Relaxed point defects in SnZnIn2O6 (Ibca)

Each is one defect in a periodic cell, named by the atoms that it adds and removes. Nearby atoms may have rearranged, and its site needn't be the most stable one. Unless it was free, the lattice is the bulk crystal's, which may come from another functional.

One O vacancy (In16O47Sn8Zn8, charge +2), loosely relaxed in r2SCAN:
79
Lattice="0 -9.9573 0 0 0 9.9645 -9.9846 0 0" pbc="T T T"
In -4.959 -7.56 0.271
In -0.001 -2.479 0.349
O -8.398 -3.82 1.145
O -6.564 -8.669 1.168
O -1.155 -8.293 1.19
O -8.654 -6.576 1.15
O -3.656 -6.112 1.188
O -3.82 -3.333 1.187
O -6.112 -1.546 1.18
O -1.546 -1.151 1.163
O -3.817 -8.838 1.591
O -1.169 -3.87 1.612
O -8.782 -1.12 1.604
Sn -2.537 -7.462 2.505
Zn -9.668 -4.949 2.527
Sn -7.468 -2.494 2.469
Sn -2.459 -2.465 2.49
Zn -0.36 -0.052 2.504
Zn -5.268 -0.019 2.498
Sn -7.648 -7.646 2.555
Zn -4.509 -4.851 2.552
O -6.14 -3.97 3.253
O -8.888 -8.951 3.423
O -1.186 -6.1 3.354
O -3.799 -1.114 3.363
O -1.623 -8.776 3.815
O -6.172 -8.357 3.793
O -3.885 -6.538 3.799
O -8.408 -6.215 3.814
O -3.364 -3.768 3.85
O -8.798 -3.41 3.789
O -1.12 -1.595 3.803
O -6.552 -1.207 3.82
In -4.969 -2.49 4.612
In -0.059 -7.503 4.657
In -7.463 -9.665 5.03
In -2.496 -5.312 5.009
In -7.483 -4.677 4.982
In -2.484 -0.342 4.998
In -9.971 -2.507 5.347
In -4.996 -7.46 5.366
O -3.403 -8.767 6.121
O -1.57 -3.806 6.146
O -6.132 -3.393 6.112
O -8.405 -1.189 6.135
O -8.831 -8.374 6.167
O -1.148 -6.561 6.188
O -6.573 -6.154 6.203
O -3.842 -1.593 6.174
O -6.153 -8.832 6.616
O -3.825 -6.095 6.617
O -8.793 -3.872 6.602
O -1.158 -1.127 6.603
Zn -5.288 -4.934 7.448
Sn -7.471 -2.472 7.439
Zn -4.645 -0.028 7.446
Sn -7.497 -7.491 7.483
Sn -2.49 -7.474 7.469
Zn -0.358 -4.955 7.462
Sn -2.481 -2.488 7.477
Zn -9.664 -0.018 7.476
O -1.153 -8.84 8.339
O -8.877 -6.116 8.299
O -3.822 -3.848 8.345
O -6.151 -1.106 8.331
O -3.838 -8.406 8.738
O -8.388 -8.771 8.836
O -6.556 -3.773 8.771
O -1.138 -3.409 8.783
O -8.825 -1.601 8.77
O -3.379 -1.179 8.813
O -6.198 -6.535 8.922
O -1.635 -6.187 8.872
In -0.005 -7.475 9.597
In -4.97 -2.458 9.588
In -7.652 -5.212 9.768
In -2.454 -9.626 9.944
In -7.475 -0.34 9.947
In -2.53 -4.637 9.963

One O vacancy (In16O47Sn8Zn8, charge +1, atomic moments summing to 0.7 μB), loosely relaxed in r2SCAN:
79
Lattice="0 -9.9573 0 0 0 9.9645 -9.9846 0 0" pbc="T T T"
In -2.522 -4.64 0.002
In -4.989 -7.525 0.321
In -9.982 -2.483 0.353
O -6.565 -8.729 1.148
O -8.72 -6.571 1.146
O -8.401 -3.815 1.144
O -1.163 -8.304 1.188
O -3.606 -6.109 1.196
O -3.818 -3.338 1.189
O -6.112 -1.566 1.179
O -1.545 -1.149 1.164
O -3.818 -8.841 1.605
O -1.168 -3.865 1.616
O -8.788 -1.124 1.607
Sn -7.555 -7.558 2.531
Sn -2.531 -7.465 2.508
Zn -9.665 -4.957 2.518
Zn -4.53 -4.877 2.547
Sn -7.469 -2.502 2.466
Sn -2.46 -2.462 2.492
Zn -5.278 -0.023 2.493
Zn -0.335 -0.024 2.498
O -6.137 -3.959 3.269
O -8.843 -8.894 3.381
O -1.187 -6.096 3.356
O -3.8 -1.115 3.365
O -1.607 -8.775 3.824
O -6.14 -8.388 3.806
O -3.875 -6.546 3.808
O -8.424 -6.19 3.831
O -3.366 -3.774 3.844
O -8.808 -3.404 3.787
O -1.116 -1.583 3.802
O -6.558 -1.217 3.82
In -0.039 -7.489 4.642
In -4.972 -2.493 4.609
In -7.468 -9.657 5.008
In -2.496 -5.317 5.006
In -7.482 -4.674 4.976
In -2.487 -0.336 4.996
In -9.972 -2.504 5.344
In -4.998 -7.468 5.362
O -3.406 -8.771 6.135
O -1.574 -3.804 6.144
O -6.131 -3.396 6.12
O -8.403 -1.187 6.129
O -8.837 -8.379 6.159
O -1.15 -6.567 6.188
O -6.575 -6.159 6.185
O -3.845 -1.591 6.174
O -6.16 -8.841 6.616
O -3.828 -6.097 6.616
O -8.798 -3.869 6.596
O -1.161 -1.126 6.603
Sn -7.476 -2.479 7.441
Sn -7.503 -7.49 7.475
Sn -2.499 -7.472 7.478
Zn -0.348 -4.961 7.462
Zn -5.3 -4.948 7.451
Sn -2.486 -2.488 7.477
Zn -9.665 -0.012 7.474
Zn -4.653 -0.012 7.465
O -1.164 -8.843 8.343
O -8.869 -6.108 8.302
O -3.824 -3.854 8.342
O -6.153 -1.116 8.329
O -8.4 -8.778 8.822
O -3.854 -8.387 8.766
O -6.565 -3.783 8.773
O -1.14 -3.405 8.781
O -8.831 -1.602 8.766
O -3.385 -1.182 8.817
O -6.195 -6.548 8.883
O -1.634 -6.185 8.864
In -0.008 -7.473 9.598
In -4.977 -2.473 9.59
In -7.619 -5.247 9.814
In -7.48 -0.344 9.948
In -2.472 -9.622 9.956

One Zn vacancy (In16O48Sn8Zn7, charge -2), loosely relaxed in r2SCAN:
79
Lattice="0 -9.9573 0 0 0 9.9645 -9.9846 0 0" pbc="T T T"
In -2.511 -9.612 0.03
In -7.47 -5.317 0.014
In -2.492 -4.636 0.009
In -7.464 -0.346 0.051
In -5.005 -7.526 0.424
In -9.976 -2.493 0.381
O -6.729 -8.635 1.013
O -6.258 -1.755 1.091
O -1.578 -1.189 1.143
O -1.083 -8.371 1.188
O -8.859 -6.539 1.183
O -3.405 -6.128 1.161
O -8.423 -3.818 1.165
O -3.83 -3.376 1.177
O -3.741 -8.792 1.575
O -6.156 -6.068 1.625
O -1.173 -3.858 1.632
O -8.84 -1.123 1.64
Sn -7.49 -7.469 2.482
Sn -2.495 -7.482 2.48
Zn -9.653 -4.979 2.493
Zn -4.658 -4.978 2.492
Sn -7.49 -2.489 2.503
Sn -2.494 -2.477 2.505
Zn -0.323 -0.001 2.492
O -8.84 -8.835 3.343
O -1.173 -6.101 3.354
O -6.157 -3.89 3.362
O -3.741 -1.167 3.412
O -1.579 -8.77 3.839
O -3.831 -6.582 3.807
O -8.423 -6.141 3.822
O -3.405 -3.828 3.827
O -8.86 -3.418 3.801
O -1.083 -1.585 3.797
O -6.26 -8.203 3.895
O -6.729 -1.324 3.974
In -9.977 -7.467 4.604
In -5.006 -2.433 4.563
In -7.465 -9.614 4.933
In -2.492 -5.323 4.976
In -7.471 -4.641 4.972
In -2.509 -0.345 4.956
In -4.991 -7.464 5.343
In -9.958 -2.475 5.353
O -3.394 -8.775 6.132
O -8.818 -8.342 6.144
O -1.575 -3.8 6.137
O -1.141 -6.573 6.168
O -6.574 -6.136 6.171
O -6.123 -3.374 6.157
O -3.856 -1.598 6.185
O -8.421 -1.138 6.186
O -6.144 -8.843 6.613
O -3.817 -6.094 6.607
O -8.805 -3.852 6.608
O -1.177 -1.117 6.607
Sn -7.47 -7.485 7.48
Sn -2.498 -7.472 7.478
Zn -5.331 -4.979 7.475
Zn -0.316 -4.979 7.474
Sn -7.469 -2.474 7.469
Sn -2.498 -2.487 7.472
Zn -9.646 0 7.474
Zn -4.654 0 7.474
O -1.178 -8.843 8.345
O -8.805 -6.105 8.34
O -3.818 -3.865 8.341
O -6.143 -1.115 8.333
O -8.421 -8.821 8.763
O -3.858 -8.36 8.764
O -6.123 -6.584 8.794
O -1.576 -6.159 8.811
O -6.574 -3.823 8.777
O -1.141 -3.387 8.782
O -8.818 -1.617 8.804
O -3.395 -1.183 8.818
In -9.958 -7.484 9.596
In -4.993 -2.493 9.605

One Zn vacancy (In16O48Sn8Zn7, charge -1, atomic moments summing to 0.9 μB), loosely relaxed in r2SCAN:
79
Lattice="0 -9.9573 0 0 0 9.9645 -9.9846 0 0" pbc="T T T"
In -2.492 -9.623 0.009
In -7.478 -5.315 0.004
In -7.461 -0.349 0.045
In -5.014 -7.521 0.407
In -9.974 -2.498 0.37
O -6.717 -8.639 1.021
O -6.255 -1.752 1.097
O -1.572 -1.185 1.146
O -1.098 -8.368 1.189
O -8.855 -6.543 1.185
O -3.419 -6.143 1.171
O -8.426 -3.82 1.167
O -3.83 -3.385 1.179
O -3.732 -8.797 1.582
O -6.151 -6.066 1.626
O -1.171 -3.871 1.623
O -8.846 -1.119 1.638
Sn -7.494 -7.469 2.487
Sn -2.479 -7.467 2.497
Zn -9.651 -4.979 2.492
Zn -4.667 -4.977 2.493
Sn -7.496 -2.487 2.5
Sn -2.478 -2.491 2.488
Zn -0.32 -0.001 2.491
O -8.844 -8.839 3.344
O -1.17 -6.087 3.363
O -6.153 -3.894 3.36
O -3.738 -1.162 3.399
O -1.573 -8.771 3.836
O -3.832 -6.57 3.806
O -8.424 -6.14 3.821
O -3.422 -3.814 3.819
O -8.857 -3.414 3.799
O -1.099 -1.59 3.797
O -6.255 -8.212 3.89
O -6.722 -1.326 3.973
In -9.973 -7.461 4.615
In -5.018 -2.433 4.577
In -7.463 -9.615 4.94
In -2.496 -5.316 4.988
In -7.48 -4.642 4.98
In -2.491 -0.335 4.972
In -4.995 -7.461 5.348
In -9.956 -2.475 5.351
O -3.395 -8.773 6.135
O -8.817 -8.346 6.146
O -1.579 -3.792 6.129
O -1.141 -6.567 6.171
O -6.575 -6.136 6.17
O -6.126 -3.375 6.156
O -3.846 -1.592 6.17
O -8.421 -1.134 6.185
O -6.143 -8.842 6.613
O -3.819 -6.093 6.61
O -8.81 -3.851 6.609
O -1.168 -1.117 6.613
Sn -7.472 -7.482 7.479
Sn -2.497 -7.469 7.477
Zn -5.331 -4.979 7.474
Zn -0.315 -4.979 7.474
Sn -7.473 -2.476 7.47
Sn -2.498 -2.49 7.472
Zn -9.645 -0.001 7.476
Zn -4.658 0 7.474
O -1.169 -8.844 8.338
O -8.81 -6.107 8.339
O -3.82 -3.864 8.338
O -6.143 -1.116 8.333
O -8.418 -8.822 8.767
O -3.848 -8.365 8.777
O -6.127 -6.582 8.793
O -1.579 -6.167 8.818
O -6.576 -3.823 8.777
O -1.143 -3.393 8.779
O -8.818 -1.613 8.804
O -3.397 -1.186 8.814
In -9.957 -7.481 9.596
In -4.997 -2.498 9.603
In -2.499 -4.645 9.963

One Sn vacancy (In16O48Sn7Zn8, charge -4), relaxed in r2SCAN:
79
Lattice="0 -9.9573 0 0 0 9.9645 -9.9846 0 0" pbc="T T T"
In -2.497 -9.597 0.023
In -2.434 -4.644 0.016
In -7.446 -0.318 0.015
In -7.512 -5.351 0.065
In -5.043 -7.426 0.425
In -9.951 -2.479 0.384
O -6.313 -8.935 0.998
O -9.108 -6.265 1.042
O -3.261 -6.202 1.1
O -8.367 -3.71 1.132
O -1.092 -8.409 1.215
O -3.785 -3.373 1.153
O -6.128 -1.708 1.175
O -1.577 -1.179 1.158
O -5.922 -5.765 1.314
O -3.739 -8.835 1.627
O -8.792 -1.084 1.588
O -1.144 -3.83 1.654
Zn -5.339 -9.867 2.48
Sn -2.494 -7.468 2.493
Zn -9.636 -5.069 2.503
Zn -4.673 -4.966 2.497
Sn -7.487 -2.49 2.492
Sn -2.495 -2.489 2.492
Zn -0.315 -0.012 2.487
O -3.846 -1.148 3.329
O -1.25 -6.101 3.357
O -6.181 -3.895 3.396
O -9.051 -9.172 3.672
O -3.897 -6.526 3.77
O -3.411 -3.799 3.827
O -8.847 -3.273 3.808
O -1.203 -1.605 3.831
O -5.864 -8.671 3.943
O -1.728 -8.734 3.885
O -6.608 -1.27 3.851
O -8.661 -6.001 3.985
In -9.931 -7.511 4.559
In -5.023 -2.5 4.6
In -7.46 -9.585 4.92
In -2.491 -5.338 4.961
In -7.528 -4.662 4.968
In -2.556 -0.335 4.968
In -4.994 -7.498 5.334
In -9.959 -2.419 5.355
O -1.166 -6.62 6.131
O -6.554 -6.172 6.099
O -1.584 -3.804 6.135
O -3.413 -8.818 6.213
O -8.831 -8.35 6.228
O -6.149 -3.402 6.162
O -3.843 -1.635 6.151
O -8.366 -1.145 6.176
O -3.821 -6.107 6.586
O -8.843 -3.813 6.613
O -1.174 -1.1 6.619
O -6.163 -8.842 6.702
Zn -0.304 -5.027 7.405
Zn -9.616 -9.902 7.467
Zn -4.68 -9.909 7.544
Sn -7.486 -7.469 7.475
Sn -2.493 -7.468 7.475
Zn -5.355 -5.036 7.481
Sn -7.486 -2.49 7.473
Sn -2.494 -2.489 7.475
O -8.807 -6.094 8.248
O -3.814 -3.879 8.329
O -6.129 -1.166 8.335
O -1.166 -8.829 8.363
O -6.141 -6.587 8.721
O -1.574 -6.117 8.736
O -3.821 -8.315 8.818
O -6.606 -3.835 8.771
O -1.145 -3.345 8.797
O -8.823 -1.578 8.785
O -3.404 -1.175 8.814
O -8.419 -8.765 8.85
In -9.978 -7.439 9.615
In -5.013 -2.56 9.592

One Sn vacancy (In16O48Sn7Zn8, charge -3, atomic moments summing to 0.9 μB), loosely relaxed in r2SCAN:
79
Lattice="0 -9.9573 0 0 0 9.9645 -9.9846 0 0" pbc="T T T"
In -2.486 -9.6 0.015
In -2.433 -4.644 0.014
In -7.454 -0.309 0.023
In -7.504 -5.343 0.065
In -5.03 -7.413 0.42
In -9.948 -2.479 0.382
O -6.355 -8.889 1.037
O -9.145 -6.204 1.038
O -3.269 -6.192 1.111
O -8.336 -3.683 1.106
O -1.099 -8.402 1.215
O -3.787 -3.374 1.156
O -6.093 -1.639 1.206
O -1.568 -1.174 1.167
O -5.947 -5.795 1.341
O -3.753 -8.839 1.608
O -8.793 -1.088 1.6
O -1.134 -3.835 1.66
Zn -5.33 -9.889 2.438
Sn -2.495 -7.468 2.492
Zn -9.644 -5.048 2.547
Zn -4.675 -4.963 2.487
Sn -7.486 -2.491 2.493
Sn -2.494 -2.49 2.492
Zn -0.313 -0.017 2.496
O -3.854 -1.145 3.326
O -1.235 -6.099 3.377
O -6.18 -3.892 3.383
O -9.025 -9.14 3.64
O -3.888 -6.534 3.769
O -3.42 -3.805 3.817
O -8.881 -3.342 3.778
O -1.201 -1.604 3.827
O -5.826 -8.732 3.947
O -1.718 -8.744 3.872
O -8.616 -6.048 3.947
O -6.637 -1.296 3.878
In -9.943 -7.524 4.565
In -5.027 -2.503 4.602
In -7.469 -9.593 4.918
In -2.502 -5.337 4.97
In -7.518 -4.668 4.961
In -2.554 -0.333 4.97
In -4.991 -7.502 5.325
In -9.965 -2.436 5.347
O -1.16 -6.613 6.134
O -6.567 -6.185 6.089
O -1.585 -3.801 6.129
O -3.411 -8.814 6.209
O -8.833 -8.36 6.227
O -6.148 -3.413 6.167
O -3.852 -1.629 6.155
O -8.377 -1.157 6.171
O -3.829 -6.108 6.587
O -8.835 -3.827 6.6
O -1.179 -1.105 6.613
O -6.169 -8.845 6.684
Zn -0.31 -5.016 7.42
Zn -9.63 -9.922 7.474
Zn -4.677 -9.919 7.53
Sn -7.486 -7.468 7.475
Sn -2.494 -7.467 7.473
Zn -5.343 -5.013 7.475
Sn -7.486 -2.489 7.474
Sn -2.494 -2.49 7.474
O -8.804 -6.091 8.265
O -3.809 -3.873 8.336
O -6.137 -1.151 8.348
O -1.16 -8.828 8.362
O -6.139 -6.576 8.721
O -1.577 -6.122 8.74
O -3.827 -8.322 8.814
O -6.595 -3.822 8.778
O -1.136 -3.35 8.793
O -8.825 -1.566 8.783
O -3.403 -1.178 8.819
O -8.406 -8.751 8.859
In -9.981 -7.433 9.624
In -5.007 -2.542 9.601

One In vacancy (In15O48Sn8Zn8, charge -3), loosely relaxed in r2SCAN:
79
Lattice="0 -9.9573 0 0 0 9.9645 -9.9846 0 0" pbc="T T T"
In -2.497 -9.613 0
In -2.496 -4.623 0
In -5.061 -7.396 0.362
In -9.924 -2.54 0.38
O -1.573 -1.188 1.146
O -6.582 -8.796 1.159
O -1.163 -8.371 1.16
O -3.38 -6.138 1.154
O -8.428 -3.765 1.206
O -3.849 -3.362 1.179
O -6.125 -1.58 1.185
O -8.963 -6.676 1.313
O -3.83 -8.82 1.618
O -1.195 -3.869 1.626
O -8.812 -1.069 1.614
O -6.032 -6.216 1.819
Zn -9.564 -5.028 2.357
Zn -5.34 -9.923 2.483
Zn -0.303 -9.921 2.461
Sn -2.488 -7.458 2.472
Sn -7.492 -7.426 2.461
Zn -4.685 -4.991 2.5
Sn -7.496 -2.52 2.458
Sn -2.491 -2.487 2.482
O -8.808 -8.846 3.379
O -1.167 -6.092 3.359
O -6.15 -3.847 3.365
O -3.821 -1.107 3.357
O -1.582 -8.785 3.813
O -6.139 -8.394 3.812
O -3.812 -6.601 3.827
O -3.405 -3.795 3.827
O -8.833 -3.359 3.834
O -1.153 -1.595 3.809
O -6.594 -1.184 3.805
O -8.397 -6.151 3.865
In -9.963 -7.457 4.606
In -5.008 -2.476 4.599
In -7.49 -9.625 4.983
In -2.496 -5.322 4.982
In -7.488 -4.624 4.982
In -2.495 -0.327 4.983
In -5.014 -7.457 5.359
In -9.968 -2.475 5.364
O -3.411 -8.784 6.15
O -1.184 -6.602 6.136
O -6.58 -6.151 6.1
O -1.585 -3.797 6.138
O -6.145 -3.355 6.127
O -8.84 -8.393 6.153
O -3.837 -1.595 6.154
O -8.384 -1.184 6.159
O -6.169 -8.847 6.584
O -3.825 -6.09 6.606
O -8.826 -3.846 6.598
O -1.171 -1.109 6.609
Zn -9.637 -9.925 7.482
Zn -4.689 -9.922 7.502
Sn -2.505 -7.458 7.492
Sn -7.486 -7.427 7.504
Zn -0.306 -4.988 7.468
Sn -7.479 -2.52 7.505
Sn -2.5 -2.487 7.481
Zn -5.407 -5.034 7.609
O -8.947 -6.217 8.145
O -1.164 -8.823 8.346
O -3.795 -3.87 8.336
O -6.163 -1.071 8.35
O -6.013 -6.679 8.652
O -8.394 -8.795 8.806
O -3.83 -8.372 8.804
O -1.614 -6.14 8.812
O -6.544 -3.769 8.753
O -1.14 -3.364 8.783
O -8.85 -1.58 8.778
O -3.417 -1.188 8.818
In -9.916 -7.396 9.603
In -5.051 -2.542 9.583
In -7.488 -0.33 9.963

One In vacancy (In15O48Sn8Zn8, charge -2, atomic moments summing to 0.9 μB), loosely relaxed in r2SCAN:
79
Lattice="0 -9.9573 0 0 0 9.9645 -9.9846 0 0" pbc="T T T"
In -2.497 -9.606 0
In -2.496 -4.631 0
In -7.489 -0.322 0
In -5.056 -7.391 0.369
In -9.951 -2.516 0.363
O -1.576 -1.183 1.149
O -6.579 -8.796 1.158
O -1.153 -8.367 1.159
O -3.375 -6.137 1.158
O -8.393 -3.783 1.176
O -3.834 -3.367 1.182
O -6.124 -1.584 1.187
O -8.951 -6.649 1.301
O -3.825 -8.819 1.616
O -1.157 -3.866 1.623
O -8.807 -1.101 1.616
O -6.034 -6.199 1.81
Zn -9.578 -5.045 2.361
Zn -5.326 -9.916 2.493
Zn -0.299 -9.922 2.459
Sn -2.483 -7.461 2.473
Sn -7.483 -7.422 2.457
Zn -4.672 -4.992 2.505
Sn -7.468 -2.501 2.477
Sn -2.486 -2.484 2.486
O -8.801 -8.843 3.367
O -1.157 -6.087 3.35
O -6.146 -3.848 3.385
O -3.821 -1.11 3.361
O -1.575 -8.786 3.81
O -6.137 -8.388 3.811
O -3.802 -6.606 3.831
O -3.398 -3.798 3.824
O -8.838 -3.384 3.786
O -1.148 -1.592 3.805
O -6.579 -1.184 3.826
O -8.399 -6.152 3.859
In -9.964 -7.462 4.605
In -4.996 -2.484 4.617
In -7.49 -9.613 4.981
In -2.495 -5.326 4.982
In -7.487 -4.641 4.981
In -2.496 -0.32 4.982
In -9.981 -2.483 5.346
In -5.011 -7.461 5.358
O -1.186 -6.605 6.134
O -6.579 -6.153 6.106
O -1.592 -3.799 6.141
O -8.4 -1.184 6.139
O -3.416 -8.785 6.153
O -8.841 -8.387 6.155
O -6.141 -3.38 6.174
O -3.844 -1.593 6.159
O -6.175 -8.846 6.594
O -3.832 -6.085 6.612
O -8.831 -3.849 6.578
O -1.173 -1.112 6.605
Zn -9.651 -9.92 7.472
Zn -4.694 -9.923 7.504
Sn -2.508 -7.46 7.49
Sn -7.492 -7.427 7.505
Zn -0.319 -4.99 7.461
Sn -7.508 -2.502 7.486
Sn -2.507 -2.484 7.477
Zn -5.399 -5.047 7.607
O -8.938 -6.196 8.157
O -1.167 -8.82 8.348
O -3.836 -3.866 8.341
O -6.17 -1.104 8.348
O -6.016 -6.662 8.654
O -8.4 -8.795 8.807
O -3.84 -8.366 8.805
O -1.614 -6.137 8.805
O -6.584 -3.787 8.787
O -1.158 -3.368 8.782
O -8.852 -1.585 8.778
O -3.418 -1.184 8.815
In -9.921 -7.392 9.601
In -5.027 -2.518 9.602

One interstitial O atom (In16O49Sn8Zn8, charge -2), loosely relaxed in r2SCAN:
81
Lattice="0 -9.9573 0 0 0 9.9645 -9.9846 0 0" pbc="T T T"
O -9.976 -9.945 0.018
In -2.46 -4.631 0.044
In -7.667 -0.358 0.057
In -5.012 -7.511 0.321
In -0.07 -2.314 0.441
O -6.628 -8.8 1.109
O -1.3 -8.093 1.128
O -8.84 -6.64 1.105
O -3.495 -6.113 1.139
O -8.419 -3.855 1.176
O -3.873 -3.384 1.232
O -6.172 -1.598 1.208
O -1.765 -1.146 1.356
O -3.875 -8.833 1.608
O -6.192 -6.117 1.582
O -1.187 -3.817 1.665
O -8.797 -1.246 1.85
Zn -0.312 -9.814 2.215
Sn -7.509 -7.48 2.441
Zn -4.715 -4.977 2.449
Sn -2.586 -7.432 2.484
Zn -9.672 -4.975 2.454
Sn -7.475 -2.572 2.53
Zn -5.331 -0.021 2.466
Sn -2.542 -2.5 2.588
O -8.852 -8.831 3.271
O -1.213 -6.059 3.346
O -6.151 -3.901 3.393
O -3.871 -1.096 3.438
O -1.603 -8.78 3.758
O -6.163 -8.379 3.751
O -3.887 -6.53 3.792
O -8.413 -6.151 3.756
O -3.461 -3.802 3.887
O -8.839 -3.43 3.858
O -6.593 -1.222 3.877
O -1.22 -1.706 3.951
In -0.031 -7.462 4.543
In -5.001 -2.463 4.666
In -7.534 -9.639 4.95
In -2.481 -5.281 4.983
In -7.502 -4.678 4.983
In -2.447 -0.323 5.01
In -4.981 -7.498 5.3
In -9.951 -2.501 5.417
O -8.764 -8.259 6.012
O -3.385 -8.738 6.084
O -1.143 -6.534 6.106
O -6.522 -6.159 6.076
O -1.569 -3.809 6.211
O -6.097 -3.428 6.174
O -3.818 -1.58 6.211
O -8.377 -1.183 6.197
O -6.112 -8.864 6.523
O -3.831 -6.06 6.573
O -8.771 -3.9 6.622
O -1.127 -1.128 6.691
Sn -7.441 -7.461 7.374
Sn -2.506 -7.392 7.435
Zn -4.653 -9.941 7.494
Zn -5.268 -4.98 7.513
Zn -0.312 -4.986 7.509
Sn -7.401 -2.523 7.482
Sn -2.474 -2.476 7.523
Zn -9.662 -0.137 7.733
O -1.186 -8.721 8.12
O -8.797 -6.144 8.298
O -3.792 -3.84 8.382
O -6.11 -1.126 8.356
O -8.217 -8.816 8.602
O -6.11 -6.572 8.73
O -3.814 -8.36 8.753
O -1.565 -6.104 8.784
O -6.494 -3.843 8.825
O -8.697 -1.847 8.826
O -1.145 -3.316 8.86
O -3.356 -1.156 8.854
In -9.911 -7.646 9.524
In -4.972 -2.447 9.641
In -2.32 -9.598 9.911
In -7.524 -5.329 9.919

One interstitial O atom (In16O49Sn8Zn8, charge -1, atomic moments summing to 0.9 μB), loosely relaxed in r2SCAN:
81
Lattice="0 -9.9573 0 0 0 9.9645 -9.9846 0 0" pbc="T T T"
O -9.95 -9.926 0.03
In -2.475 -4.633 0.034
In -7.595 -0.371 0.036
In -5.014 -7.497 0.342
In -0.025 -2.397 0.406
O -6.626 -8.799 1.123
O -8.845 -6.611 1.137
O -1.256 -8.189 1.187
O -3.473 -6.122 1.155
O -8.406 -3.839 1.158
O -3.856 -3.371 1.214
O -6.161 -1.608 1.195
O -1.676 -1.141 1.292
O -3.868 -8.832 1.617
O -6.187 -6.109 1.594
O -1.178 -3.827 1.651
O -8.807 -1.219 1.792
Zn -0.347 -9.903 2.436
Sn -7.504 -7.476 2.458
Sn -2.568 -7.438 2.499
Zn -9.671 -4.98 2.469
Zn -4.697 -4.974 2.467
Sn -7.476 -2.555 2.514
Zn -5.33 -0.018 2.47
Sn -2.518 -2.49 2.553
O -8.84 -8.833 3.313
O -1.202 -6.069 3.359
O -6.153 -3.893 3.382
O -3.842 -1.101 3.408
O -1.607 -8.771 3.808
O -6.157 -8.371 3.768
O -3.881 -6.54 3.804
O -8.407 -6.164 3.789
O -8.84 -3.427 3.83
O -6.577 -1.211 3.846
O -3.432 -3.795 3.862
O -1.171 -1.629 3.879
In -0.021 -7.457 4.579
In -4.991 -2.473 4.641
In -7.51 -9.635 4.946
In -2.488 -5.288 4.984
In -7.497 -4.671 4.981
In -2.472 -0.326 5.012
In -4.991 -7.489 5.322
In -9.964 -2.504 5.38
O -3.404 -8.751 6.116
O -8.816 -8.336 6.082
O -1.144 -6.537 6.135
O -6.551 -6.165 6.099
O -1.577 -3.796 6.176
O -6.107 -3.416 6.161
O -3.826 -1.588 6.194
O -8.377 -1.19 6.151
O -6.14 -8.859 6.552
O -3.829 -6.071 6.583
O -8.785 -3.889 6.608
O -1.14 -1.124 6.647
Sn -7.465 -7.468 7.405
Zn -4.655 -9.944 7.49
Sn -2.504 -7.412 7.45
Zn -5.285 -4.982 7.493
Zn -0.314 -4.98 7.496
Sn -7.423 -2.519 7.469
Sn -2.478 -2.48 7.505
Zn -9.628 -0.045 7.514
O -1.178 -8.755 8.186
O -8.807 -6.135 8.311
O -6.121 -1.127 8.345
O -3.797 -3.848 8.368
O -8.298 -8.82 8.659
O -6.127 -6.585 8.745
O -3.825 -8.352 8.767
O -1.576 -6.124 8.804
O -6.515 -3.836 8.807
O -1.139 -3.347 8.828
O -8.741 -1.76 8.778
O -3.359 -1.158 8.84
In -9.954 -7.565 9.563
In -4.974 -2.461 9.619
In -2.391 -9.585 9.932
In -7.509 -5.328 9.928

One interstitial Zn atom (In16O48Sn8Zn9, charge +2), loosely relaxed in r2SCAN:
81
Lattice="0 -9.9573 0 0 0 9.9645 -9.9846 0 0" pbc="T T T"
In -7.481 -5.322 0.008
In -4.968 -7.466 0.367
In -0.019 -2.489 0.353
O -1.06 -8.364 1.138
O -6.249 -1.742 1.104
O -6.517 -8.87 1.209
O -8.803 -6.603 1.198
O -3.404 -6.071 1.175
O -8.448 -3.839 1.151
O -3.863 -3.308 1.177
O -1.593 -1.153 1.172
O -3.723 -8.753 1.613
O -6.132 -6.134 1.643
O -1.192 -3.849 1.619
O -8.839 -1.131 1.628
Zn -5.554 -0.341 2.269
Sn -2.28 -7.302 2.351
Zn -4.711 -4.887 2.414
Sn -7.461 -7.486 2.507
Zn -9.629 -4.968 2.477
Sn -7.571 -2.551 2.494
Sn -2.49 -2.475 2.487
Zn -0.313 -0.003 2.495
O -8.769 -8.855 3.388
O -1.094 -6.032 3.381
O -6.19 -3.857 3.363
O -3.885 -0.972 3.363
Zn -4.104 -8.848 3.534
O -1.602 -8.768 3.775
O -3.746 -6.795 3.829
O -3.45 -3.807 3.791
O -8.885 -3.428 3.805
O -1.178 -1.599 3.826
O -6.617 -1.198 3.785
O -6.041 -8.353 3.882
O -8.338 -6.198 3.858
In -9.946 -7.469 4.64
In -5.011 -2.482 4.629
In -7.469 -9.636 5.019
In -2.502 -5.317 4.976
In -7.502 -4.639 5
In -2.349 -0.347 5.113
In -9.981 -2.519 5.367
In -5.06 -7.339 5.539
O -3.424 -8.763 6.097
O -1.148 -6.573 6.15
O -1.6 -3.804 6.118
O -3.81 -1.59 6.133
O -8.394 -1.195 6.126
O -8.832 -8.378 6.19
O -6.617 -6.103 6.227
O -6.144 -3.366 6.163
O -6.17 -8.819 6.647
O -3.81 -6.042 6.628
O -8.822 -3.87 6.608
O -1.129 -1.148 6.655
Sn -7.513 -7.465 7.516
Sn -2.479 -7.448 7.473
Zn -0.328 -4.974 7.473
Zn -5.345 -4.938 7.508
Sn -7.505 -2.497 7.476
Sn -2.499 -2.512 7.466
Zn -9.642 -0.002 7.477
Zn -4.665 0 7.479
O -1.16 -8.827 8.312
O -3.826 -3.86 8.34
O -6.172 -1.112 8.331
O -8.816 -6.078 8.351
O -8.404 -8.777 8.834
O -3.824 -8.358 8.778
O -6.138 -6.594 8.816
O -1.591 -6.153 8.822
O -6.587 -3.813 8.8
O -1.145 -3.384 8.766
O -8.863 -1.596 8.768
O -3.405 -1.173 8.783
In -4.998 -2.492 9.538
In -9.957 -7.441 9.563
In -2.45 -9.626 9.917
In -2.495 -4.596 9.941
In -7.534 -0.361 9.935
